Relaxed structures: Fm-3m KF(100) on P-43m Cu3NbS4(110)

6 cells of KF(100) on 2 of Cu3NbS4(110), with [011] along [1-10]; the film is strained by +3.2% and −2.7% in the plane and +0.1% along its normal. The learned potential PET-MAD placed the film on the substrate, for up to three pairs of terminations. DFT then relaxed up to 6 Å on each side of the interface, with the rest of the substrate held and the rest of the film rigid, and the same atoms of each slab alone.

The interface (30 Cu, 42 F, 42 K, 10 Nb and 40 S atoms), relaxed in r2SCAN+rVV10:
164
Lattice="0 7.7043 0 -10.8955 0 0 0 0 51.2" pbc="T T F"
S -6.721 4.192 6.812
S -1.273 4.192 6.812
Cu -7.93 5.982 7.251
Cu -2.482 5.982 7.251
Nb -8.159 3.847 8.634
Nb -2.711 3.847 8.634
S -9.537 2.036 8.702
S -4.089 2.036 8.702
Cu -10.883 3.936 8.736
Cu -5.435 3.936 8.736
S -9.496 5.806 8.808
S -4.048 5.806 8.808
Cu -8.23 1.929 10.604
Cu -2.782 1.929 10.604
S -6.861 3.815 10.554
S -1.413 3.815 10.554
S -6.837 0.001 10.671
S -1.389 0.001 10.671
Cu -8.129 5.737 10.661
Cu -2.681 5.737 10.661
Nb -8.172 0 12.554
Cu -5.448 0 12.554
Nb -2.724 0 12.554
Cu 0 0 12.554
S -9.506 1.887 12.554
S -4.059 1.887 12.554
S -9.506 5.817 12.554
S -4.059 5.817 12.554
S -6.837 0 14.441
S -1.389 0 14.441
Cu -8.172 1.926 14.48
Cu -2.724 1.926 14.48
S -6.837 3.852 14.519
S -1.389 3.852 14.519
Cu -8.172 5.778 14.48
Cu -2.724 5.778 14.48
S -9.506 1.965 16.406
S -4.059 1.965 16.406
Nb -8.172 3.852 16.406
Cu -5.448 3.852 16.406
Nb -2.724 3.852 16.406
Cu 0 3.852 16.406
S -9.506 5.74 16.406
S -4.059 5.74 16.406
Cu -8.172 1.926 18.332
Cu -2.724 1.926 18.332
S -6.837 3.852 18.293
S -1.389 3.852 18.293
Cu -8.172 5.778 18.332
Cu -2.724 5.778 18.332
S -6.837 0 18.371
S -1.389 0 18.371
Nb -8.172 0 20.258
Cu -5.448 0 20.258
Nb -2.724 0 20.258
Cu 0 0 20.258
S -9.506 1.887 20.258
S -4.059 1.887 20.258
S -9.506 5.817 20.258
S -4.059 5.817 20.258
S -6.827 0.008 22.14
S -1.389 0.016 22.146
Cu -2.803 1.924 22.18
Cu -8.13 1.962 22.16
S -1.43 3.812 22.166
S -6.816 3.911 22.215
Cu -8.173 5.78 22.181
Cu -2.674 5.773 22.21
Cu -10.846 3.763 23.925
S -9.569 5.72 24.049
S -9.423 1.962 24.069
S -4.16 2.05 24.054
Nb -2.678 3.788 24.13
Nb -8.135 3.867 24.125
Cu -5.39 4.049 24.069
S -3.836 5.824 24.251
S -1.203 3.729 25.882
S -6.761 4.178 25.938
Cu -2.349 5.691 25.945
Cu -8.489 5.684 26.013
F -1.973 6.564 27.627
K -0.122 0.987 27.678
F -9.019 6.421 27.722
K -7.316 0.757 28.317
K -3.783 0.718 28.352
K -3.862 4.416 28.411
K -0.054 4.524 28.534
F -9.215 2.608 28.619
F -5.549 2.551 28.733
F -1.927 2.579 28.685
F -5.547 6.469 28.673
K -7.315 4.466 28.799
F -7.398 0.657 31.127
F -3.714 4.544 31.121
F -0.09 4.603 31.121
F -3.709 0.643 31.152
F -0.113 0.591 31.181
K -9.237 2.538 31.181
K -5.53 2.56 31.241
K -1.901 2.566 31.181
K -9.176 6.494 31.226
K -5.542 6.475 31.205
K -1.942 6.47 31.19
F -7.42 4.535 31.287
K -7.372 0.668 33.827
K -3.74 0.668 33.827
K -0.108 0.668 33.827
F -9.188 2.594 33.827
F -5.556 2.594 33.827
F -1.924 2.594 33.827
K -7.372 4.52 33.827
K -3.74 4.52 33.827
K -0.108 4.52 33.827
F -9.188 6.446 33.827
F -5.556 6.446 33.827
F -1.924 6.446 33.827
F -7.372 0.668 36.468
F -3.74 0.668 36.468
F -0.108 0.668 36.468
K -9.188 2.594 36.468
K -5.556 2.594 36.468
K -1.924 2.594 36.468
F -7.372 4.52 36.468
F -3.74 4.52 36.468
F -0.108 4.52 36.468
K -9.188 6.446 36.468
K -5.556 6.446 36.468
K -1.924 6.446 36.468
K -7.372 0.668 39.108
K -3.74 0.668 39.108
K -0.108 0.668 39.108
F -9.188 2.594 39.108
F -5.556 2.594 39.108
F -1.924 2.594 39.108
K -7.372 4.52 39.108
K -3.74 4.52 39.108
K -0.108 4.52 39.108
F -9.188 6.446 39.108
F -5.556 6.446 39.108
F -1.924 6.446 39.108
F -7.369 0.672 41.763
F -3.737 0.672 41.763
F -0.106 0.672 41.763
K -9.178 2.602 41.751
K -5.546 2.602 41.751
K -1.914 2.602 41.751
F -7.369 4.524 41.763
F -3.737 4.524 41.763
F -0.106 4.524 41.763
K -9.178 6.454 41.751
K -5.546 6.454 41.751
K -1.914 6.454 41.751
K -7.371 0.668 44.394
K -3.739 0.668 44.394
K -0.108 0.668 44.394
F -9.188 2.592 44.371
F -5.556 2.592 44.371
F -1.924 2.592 44.371
K -7.371 4.52 44.394
K -3.739 4.52 44.394
K -0.108 4.52 44.394
F -9.188 6.445 44.371
F -5.556 6.445 44.371
F -1.924 6.445 44.371

The strained slab of Fm-3m KF(100) alone (42 F and 42 K atoms), relaxed in r2SCAN+rVV10:
84
Lattice="0 7.7043 0 -10.8955 0 0 0 0 30.24" pbc="T T F"
K -7.374 0.673 7.194
K -3.742 0.673 7.194
K -0.11 0.673 7.194
F -9.19 2.599 7.213
F -5.558 2.599 7.213
F -1.926 2.599 7.213
K -7.374 4.525 7.194
K -3.742 4.525 7.194
K -0.11 4.525 7.194
F -9.19 6.451 7.213
F -5.558 6.451 7.213
F -1.926 6.451 7.213
F -7.374 0.674 9.831
F -3.742 0.674 9.831
F -0.11 0.674 9.831
K -9.19 2.599 9.84
K -5.558 2.599 9.84
K -1.926 2.599 9.84
F -7.374 4.526 9.831
F -3.742 4.526 9.831
F -0.11 4.526 9.831
K -9.19 6.452 9.84
K -5.558 6.452 9.84
K -1.926 6.452 9.84
K -7.373 0.673 12.48
K -3.742 0.673 12.48
K -0.11 0.673 12.48
F -9.189 2.599 12.48
F -5.558 2.599 12.48
F -1.926 2.599 12.48
K -7.373 4.525 12.48
K -3.742 4.525 12.48
K -0.11 4.525 12.48
F -9.189 6.452 12.48
F -5.558 6.452 12.48
F -1.926 6.452 12.48
F -7.373 0.673 15.12
F -3.742 0.673 15.12
F -0.11 0.673 15.12
K -9.189 2.599 15.12
K -5.558 2.599 15.12
K -1.926 2.599 15.12
F -7.373 4.525 15.12
F -3.742 4.525 15.12
F -0.11 4.525 15.12
K -9.189 6.452 15.12
K -5.558 6.452 15.12
K -1.926 6.452 15.12
K -7.373 0.673 17.761
K -3.742 0.673 17.761
K -0.11 0.673 17.761
F -9.189 2.599 17.761
F -5.558 2.599 17.761
F -1.926 2.599 17.761
K -7.373 4.525 17.761
K -3.742 4.525 17.761
K -0.11 4.525 17.761
F -9.189 6.452 17.761
F -5.558 6.452 17.761
F -1.926 6.452 17.761
F -7.371 0.677 20.416
F -3.739 0.677 20.416
F -0.107 0.677 20.416
K -9.18 2.607 20.403
K -5.548 2.607 20.403
K -1.916 2.607 20.403
F -7.371 4.529 20.416
F -3.739 4.529 20.416
F -0.107 4.529 20.416
K -9.18 6.459 20.403
K -5.548 6.459 20.403
K -1.916 6.459 20.403
K -7.373 0.673 23.046
K -3.741 0.673 23.046
K -0.11 0.673 23.046
F -9.19 2.598 23.023
F -5.558 2.598 23.023
F -1.926 2.598 23.023
K -7.373 4.525 23.046
K -3.741 4.525 23.046
K -0.11 4.525 23.046
F -9.19 6.45 23.023
F -5.558 6.45 23.023
F -1.926 6.45 23.023
